Relaxed surfaces of TbScCl6 (P42nm)

Miller indices refer to the conventional cell with roughly a = 6.2 Å, c = 11.2 Å. A slab's termination, or an adsorbate's site, needn't be the most stable one. Unless it was free, the lattice is the bulk crystal's, which may come from another functional.

A (110) slab (24 Cl, 4 Sc and 4 Tb atoms), relaxed in r2SCAN+rVV10:
32
Lattice="8.7342 0 0 0 11.2224 0 0 0 25.0586" pbc="T T F"
Cl 0 7.72 7.657
Cl 4.367 3.718 8.133
Cl 4.367 10.985 8.732
Tb 4.367 2.107 9.962
Tb 0 7.556 10.091
Cl 1.68 2.008 10.213
Cl 7.054 2.008 10.213
Cl 1.677 5.462 10.251
Cl 7.057 5.462 10.251
Cl 1.944 9.364 10.437
Cl 6.79 9.364 10.437
Sc 0 3.737 10.68
Sc 4.367 9.575 10.781
Cl 4.367 3.886 12.008
Cl 4.367 7.557 12.126
Cl 4.367 0.26 12.154
Cl 0 0.26 12.904
Cl 0 7.557 12.932
Cl 0 3.886 13.051
Sc 0 9.575 14.278
Sc 4.367 3.737 14.379
Cl 2.423 9.364 14.622
Cl 6.311 9.364 14.622
Cl 2.687 2.008 14.845
Cl 6.047 2.008 14.845
Cl 2.69 5.462 14.807
Cl 6.044 5.462 14.807
Tb 4.367 7.556 14.968
Tb 0 2.107 15.096
Cl 0 10.985 16.327
Cl 0 3.718 16.926
Cl 4.367 7.72 17.401

A (110) slab with CO added as an adsorbate (1 C, 24 Cl, 1 O, 4 Sc and 4 Tb atoms), relaxed in r2SCAN+rVV10 with the first 19 atoms held:
34
Lattice="8.7342 0 0 0 11.2224 0 0 0 25.0586" pbc="T T F"
Cl 0 7.72 6.407
Cl 4.367 3.718 6.883
Cl 4.367 10.985 7.482
Tb 4.367 2.107 8.712
Tb 0 7.556 8.841
Cl 1.68 2.008 8.963
Cl 7.054 2.008 8.963
Cl 1.677 5.462 9.001
Cl 7.057 5.462 9.001
Cl 1.944 9.364 9.187
Cl 6.79 9.364 9.187
Sc 0 3.737 9.43
Sc 4.367 9.575 9.531
Cl 4.367 3.886 10.758
Cl 4.367 0.26 10.904
Cl 4.367 7.557 10.876
Cl 0 0.26 11.654
Cl 0 7.557 11.682
Cl 0 3.886 11.801
Sc 4.367 3.77 13.128
Sc 0.002 9.536 13.085
Cl 2.461 9.44 13.322
Cl 6.277 9.437 13.33
Cl 2.695 2.044 13.598
Cl 6.04 2.044 13.598
Cl 2.689 5.508 13.553
Cl 6.045 5.508 13.557
Tb 4.367 7.609 13.688
Tb 0 2.097 13.812
C 0.012 7.886 14.926
Cl 0.003 11.031 15.111
Cl 0 3.74 15.628
O 0.02 7.182 15.796
Cl 4.356 7.772 16.133

A (110) slab with CO added as an adsorbate (1 C, 24 Cl, 1 O, 4 Sc and 4 Tb atoms), relaxed in r2SCAN+rVV10 with the first 19 atoms held:
34
Lattice="8.7342 0 0 0 11.2224 0 0 0 25.0586" pbc="T T F"
Cl 0 7.72 6.407
Cl 4.367 3.718 6.883
Cl 4.367 10.985 7.482
Tb 4.367 2.107 8.712
Tb 0 7.556 8.841
Cl 1.68 2.008 8.963
Cl 7.054 2.008 8.963
Cl 1.677 5.462 9.001
Cl 7.057 5.462 9.001
Cl 1.944 9.364 9.187
Cl 6.79 9.364 9.187
Sc 0 3.737 9.43
Sc 4.367 9.575 9.531
Cl 4.367 3.886 10.758
Cl 4.367 0.26 10.904
Cl 4.367 7.557 10.876
Cl 0 0.26 11.654
Cl 0 7.557 11.682
Cl 0 3.886 11.801
Sc 4.367 3.781 13.129
Sc 0.002 9.545 13.075
Cl 6.281 9.446 13.313
Cl 2.458 9.451 13.3
Cl 2.694 2.053 13.601
Cl 6.041 2.052 13.601
Cl 2.69 5.517 13.553
Cl 6.042 5.517 13.558
Tb 4.366 7.623 13.686
Tb 0 2.106 13.819
O 0.01 7.873 14.882
Cl 0.003 11.028 15.095
Cl 0 3.764 15.623
C 0.016 7.251 15.831
Cl 4.351 7.797 16.13
